Relaxed structures from a DFT study of Ti(HBr)(NH2)Br adsorbed on N/Ti-terminated TiN(100)

They can include metastable forms and reference structures, such as a clean host or a free molecule. Learned potentials proposed many of the starting structures, and made any amorphous part.

A slab (Br2H3N49Ti49), relaxed in rev-vdW-DF2 with the first 48 atoms held:
103
Lattice="10.7848 0 0 -4.148 9.9552 0 0 0 25" pbc="T T F"
N 0.01 0 6
Ti 2.084 0.415 6
N 4.158 0.83 6
Ti 6.232 1.244 6
N 8.306 1.659 6
Ti -0.405 2.074 6
N 1.669 2.489 6
Ti 3.743 2.904 6
N 5.817 3.318 6
Ti 7.891 3.733 6
N -0.82 4.148 6
Ti 1.254 4.563 6
N 3.328 4.978 6
Ti 5.402 5.392 6
N 7.476 5.807 6
Ti -1.234 6.222 6
N 0.84 6.637 6
Ti 2.914 7.052 6
N 4.988 7.466 6
Ti 7.062 7.881 6
N -1.649 8.296 6
Ti 0.425 8.711 6
N 2.499 9.126 6
Ti 4.573 9.54 6
Ti 0.01 0 8.115
N 2.084 0.415 8.115
Ti 4.158 0.83 8.115
N 6.232 1.244 8.115
Ti 8.306 1.659 8.115
N -0.405 2.074 8.115
Ti 1.669 2.489 8.115
N 3.743 2.904 8.115
Ti 5.817 3.318 8.115
N 7.891 3.733 8.115
Ti -0.82 4.148 8.115
N 1.254 4.563 8.115
Ti 3.328 4.978 8.115
N 5.402 5.392 8.115
Ti 7.476 5.807 8.115
N -1.234 6.222 8.115
Ti 0.84 6.637 8.115
N 2.914 7.052 8.115
Ti 4.988 7.466 8.115
N 7.062 7.881 8.115
Ti -1.649 8.296 8.115
N 0.425 8.711 8.115
Ti 2.499 9.126 8.115
N 4.573 9.54 8.115
N 0.012 0 10.241
Ti 2.106 0.44 10.237
N 4.158 0.834 10.246
Ti 6.201 1.25 10.229
N 8.302 1.657 10.24
Ti -0.395 2.079 10.215
N 1.673 2.489 10.243
Ti 7.885 3.732 10.219
N -0.818 4.149 10.241
Ti 1.277 4.542 10.232
Ti 5.387 5.383 10.222
N 7.476 5.808 10.238
Ti -1.231 6.217 10.208
N 0.839 6.637 10.241
Ti 2.916 7.032 10.223
N 4.988 7.468 10.238
Ti 7.061 7.88 10.21
N -1.65 8.297 10.24
Ti 0.421 8.739 10.223
N 2.498 9.124 10.238
Ti 4.569 9.542 10.21
Ti 3.738 2.899 10.344
N 5.812 3.317 10.255
N 3.327 4.972 10.251
Ti 8.315 1.645 12.228
Ti -0.836 4.164 12.233
Ti 7.48 5.826 12.228
Ti 0.823 6.64 12.227
Ti 5.001 7.476 12.229
Ti -1.662 8.287 12.227
Ti 2.517 9.114 12.222
Ti 6.64 9.934 12.232
Ti 1.569 2.471 12.304
Ti 5.901 3.343 12.269
Ti 3.325 5.064 12.324
N 2.067 0.388 12.37
Ti 4.18 0.754 12.364
N 6.254 1.243 12.373
N -0.425 2.069 12.386
N 3.731 2.911 12.441
N 7.895 3.738 12.388
N 1.231 4.578 12.361
N 5.421 5.406 12.356
N -1.238 6.223 12.377
N 2.91 7.077 12.358
N 7.062 7.881 12.381
N 0.427 8.686 12.368
N 4.573 9.54 12.38
Ti 3.44 2.78 14.334
N 4.247 0.932 14.573
H 5.23 0.821 14.838
H 3.697 0.242 15.095
Br 3.462 5.145 15.128
Br 1.271 2.088 15.614
H 1.291 1.864 17.157

A slab (Br2H3N49Ti49), relaxed in rev-vdW-DF2 with the first 48 atoms held:
103
Lattice="10.7848 0 0 -4.148 9.9552 0 0 0 25" pbc="T T F"
N 0.01 0 6
Ti 2.084 0.415 6
N 4.158 0.83 6
Ti 6.232 1.244 6
N 8.306 1.659 6
Ti -0.405 2.074 6
N 1.669 2.489 6
Ti 3.743 2.904 6
N 5.817 3.318 6
Ti 7.891 3.733 6
N -0.82 4.148 6
Ti 1.254 4.563 6
N 3.328 4.978 6
Ti 5.402 5.392 6
N 7.476 5.807 6
Ti -1.234 6.222 6
N 0.84 6.637 6
Ti 2.914 7.052 6
N 4.988 7.466 6
Ti 7.062 7.881 6
N -1.649 8.296 6
Ti 0.425 8.711 6
N 2.499 9.126 6
Ti 4.573 9.54 6
Ti 0.01 0 8.115
N 2.084 0.415 8.115
Ti 4.158 0.83 8.115
N 6.232 1.244 8.115
Ti 8.306 1.659 8.115
N -0.405 2.074 8.115
Ti 1.669 2.489 8.115
N 3.743 2.904 8.115
Ti 5.817 3.318 8.115
N 7.891 3.733 8.115
Ti -0.82 4.148 8.115
N 1.254 4.563 8.115
Ti 3.328 4.978 8.115
N 5.402 5.392 8.115
Ti 7.476 5.807 8.115
N -1.234 6.222 8.115
Ti 0.84 6.637 8.115
N 2.914 7.052 8.115
Ti 4.988 7.466 8.115
N 7.062 7.881 8.115
Ti -1.649 8.296 8.115
N 0.425 8.711 8.115
Ti 2.499 9.126 8.115
N 4.573 9.54 8.115
N 0.012 0 10.239
Ti 2.107 0.427 10.228
N 4.159 0.833 10.246
Ti 6.202 1.263 10.237
N 8.303 1.657 10.242
Ti -0.398 2.076 10.219
N 5.814 3.318 10.243
Ti 7.882 3.729 10.214
N -0.817 4.15 10.238
Ti 1.278 4.555 10.223
Ti 5.388 5.372 10.231
N 7.476 5.808 10.24
Ti -1.23 6.22 10.209
N 0.84 6.64 10.24
Ti 2.917 7.029 10.223
N 4.988 7.466 10.239
Ti 7.06 7.882 10.21
N -1.649 8.296 10.237
Ti 0.422 8.736 10.223
N 2.499 9.127 10.241
Ti 4.569 9.544 10.209
N 1.674 2.489 10.255
Ti 3.749 2.902 10.343
N 3.329 4.971 10.251
Ti 8.321 1.646 12.234
Ti -0.827 4.164 12.228
Ti 7.483 5.828 12.231
Ti 0.824 6.644 12.227
Ti 5.001 7.472 12.23
Ti -1.662 8.283 12.224
Ti 2.518 9.119 12.226
Ti 6.64 9.937 12.228
Ti 1.583 2.474 12.268
Ti 5.916 3.345 12.302
Ti 3.3 5.057 12.323
N 2.063 0.401 12.374
Ti 4.168 0.749 12.363
N 6.257 1.229 12.367
N -0.41 2.072 12.389
N 3.752 2.913 12.441
N 7.91 3.741 12.385
N 1.234 4.565 12.354
N 5.419 5.418 12.363
N -1.235 6.223 12.379
N 2.911 7.077 12.357
N 7.063 7.882 12.382
N 0.429 8.686 12.37
N 4.576 9.539 12.378
Ti 4.073 2.905 14.333
N 4.028 0.891 14.578
H 3.16 0.418 14.843
H 4.797 0.461 15.102
Br 3.142 5.076 15.128
Br 6.346 3.101 15.606
H 6.429 2.865 17.146

A slab (Br2H3N49Ti49), relaxed in rev-vdW-DF2 with the first 48 atoms held:
103
Lattice="10.7848 0 0 -4.148 9.9552 0 0 0 25" pbc="T T F"
N 0.01 0 6
Ti 2.084 0.415 6
N 4.158 0.83 6
Ti 6.232 1.244 6
N 8.306 1.659 6
Ti -0.405 2.074 6
N 1.669 2.489 6
Ti 3.743 2.904 6
N 5.817 3.318 6
Ti 7.891 3.733 6
N -0.82 4.148 6
Ti 1.254 4.563 6
N 3.328 4.978 6
Ti 5.402 5.392 6
N 7.476 5.807 6
Ti -1.234 6.222 6
N 0.84 6.637 6
Ti 2.914 7.052 6
N 4.988 7.466 6
Ti 7.062 7.881 6
N -1.649 8.296 6
Ti 0.425 8.711 6
N 2.499 9.126 6
Ti 4.573 9.54 6
Ti 0.01 0 8.115
N 2.084 0.415 8.115
Ti 4.158 0.83 8.115
N 6.232 1.244 8.115
Ti 8.306 1.659 8.115
N -0.405 2.074 8.115
Ti 1.669 2.489 8.115
N 3.743 2.904 8.115
Ti 5.817 3.318 8.115
N 7.891 3.733 8.115
Ti -0.82 4.148 8.115
N 1.254 4.563 8.115
Ti 3.328 4.978 8.115
N 5.402 5.392 8.115
Ti 7.476 5.807 8.115
N -1.234 6.222 8.115
Ti 0.84 6.637 8.115
N 2.914 7.052 8.115
Ti 4.988 7.466 8.115
N 7.062 7.881 8.115
Ti -1.649 8.296 8.115
N 0.425 8.711 8.115
Ti 2.499 9.126 8.115
N 4.573 9.54 8.115
N 0.009 0.001 10.239
Ti 2.11 0.404 10.232
Ti 6.219 1.217 10.233
N 8.305 1.66 10.238
Ti -0.398 2.075 10.209
N 1.669 2.487 10.242
Ti 3.742 2.892 10.217
N 5.818 3.316 10.241
Ti 7.892 3.735 10.21
N -0.82 4.149 10.239
Ti 1.253 4.571 10.22
N 3.329 4.981 10.242
Ti 5.398 5.394 10.209
N 7.476 5.806 10.237
Ti -1.226 6.239 10.226
Ti 2.891 7.074 10.231
N 4.986 7.466 10.238
Ti 7.078 7.885 10.22
N -1.644 8.299 10.246
N 2.496 9.124 10.243
Ti 4.546 9.533 10.221
N 4.159 0.826 10.252
N 0.839 6.64 10.259
Ti 0.429 8.714 10.34
Ti -0.002 0.015 12.224
Ti 8.309 1.676 12.225
Ti 1.651 2.494 12.235
Ti 5.832 3.333 12.23
Ti -0.836 4.138 12.231
Ti 3.344 4.976 12.233
Ti 7.473 5.79 12.227
Ti 5.004 7.453 12.221
Ti 4.139 0.92 12.31
Ti 0.849 6.551 12.3
Ti -1.737 8.273 12.306
N 2.062 0.431 12.366
N 6.248 1.274 12.372
N -0.407 2.076 12.379
N 3.741 2.919 12.393
N 7.891 3.733 12.382
N 1.252 4.555 12.394
N 5.403 5.391 12.38
N -1.247 6.199 12.362
N 2.931 7.032 12.372
N 7.035 7.875 12.354
N 0.416 8.711 12.41
Ti 2.581 9.135 12.359
N 4.599 9.549 12.364
Ti 0.439 8.87 14.292
N 2.432 9.085 14.552
H 2.959 8.291 14.928
H 2.753 9.938 15.022
Br -1.851 8.156 15.152
H -1.094 9.943 16.241
Br 4.173 0.879 16.63

A slab (Br2H3N49Ti49), relaxed in rev-vdW-DF2 with the first 48 atoms held:
103
Lattice="10.7848 0 0 -4.148 9.9552 0 0 0 25" pbc="T T F"
N 0.01 0 6
Ti 2.084 0.415 6
N 4.158 0.83 6
Ti 6.232 1.244 6
N 8.306 1.659 6
Ti -0.405 2.074 6
N 1.669 2.489 6
Ti 3.743 2.904 6
N 5.817 3.318 6
Ti 7.891 3.733 6
N -0.82 4.148 6
Ti 1.254 4.563 6
N 3.328 4.978 6
Ti 5.402 5.392 6
N 7.476 5.807 6
Ti -1.234 6.222 6
N 0.84 6.637 6
Ti 2.914 7.052 6
N 4.988 7.466 6
Ti 7.062 7.881 6
N -1.649 8.296 6
Ti 0.425 8.711 6
N 2.499 9.126 6
Ti 4.573 9.54 6
Ti 0.01 0 8.115
N 2.084 0.415 8.115
Ti 4.158 0.83 8.115
N 6.232 1.244 8.115
Ti 8.306 1.659 8.115
N -0.405 2.074 8.115
Ti 1.669 2.489 8.115
N 3.743 2.904 8.115
Ti 5.817 3.318 8.115
N 7.891 3.733 8.115
Ti -0.82 4.148 8.115
N 1.254 4.563 8.115
Ti 3.328 4.978 8.115
N 5.402 5.392 8.115
Ti 7.476 5.807 8.115
N -1.234 6.222 8.115
Ti 0.84 6.637 8.115
N 2.914 7.052 8.115
Ti 4.988 7.466 8.115
N 7.062 7.881 8.115
Ti -1.649 8.296 8.115
N 0.425 8.711 8.115
Ti 2.499 9.126 8.115
N 4.573 9.54 8.115
Ti 2.111 0.422 10.223
N 8.298 1.658 10.25
Ti -0.41 2.073 10.212
N 1.673 2.492 10.247
Ti 3.764 2.916 10.248
Ti 7.869 3.724 10.213
N -0.813 4.152 10.236
Ti 1.298 4.568 10.21
N 3.329 4.977 10.234
Ti 5.368 5.367 10.228
N 7.471 5.808 10.238
Ti -1.227 6.225 10.211
N 0.841 6.638 10.244
Ti 2.913 7.048 10.231
N 4.986 7.464 10.243
Ti 7.056 7.881 10.209
N -1.645 8.296 10.24
Ti 0.451 8.729 10.232
N 2.498 9.124 10.248
Ti 4.534 9.543 10.222
N -4.139 9.953 10.238
N 4.163 0.837 10.255
N 5.814 3.314 10.262
Ti 6.214 1.242 10.366
Ti 8.398 1.687 12.249
Ti 1.656 2.507 12.24
Ti -0.816 4.168 12.218
Ti 7.495 5.818 12.224
Ti 0.828 6.625 12.236
Ti 5.003 7.453 12.231
Ti -1.659 8.273 12.229
Ti -4.128 9.94 12.222
N 2.033 0.404 12.329
Ti 4.063 0.801 12.348
Ti 5.818 3.401 12.334
N 7.916 3.746 12.333
N 2.913 7.042 12.344
N -0.399 2.081 12.379
N 3.724 2.91 12.36
N 1.24 4.563 12.353
Ti 3.302 4.992 12.444
N 5.41 5.417 12.356
N -1.234 6.219 12.38
N 7.061 7.879 12.376
N 0.409 8.685 12.354
Ti 2.517 9.064 12.367
N 4.594 9.541 12.369
N 6.223 1.254 12.451
H 3.266 5.046 14.214
Ti 6.016 1.134 14.367
N 2.635 9.232 14.581
H 3.616 9.075 14.827
Br 3.711 0.606 15.08
H 2.07 8.561 15.112
Br 6.298 3.44 15.158
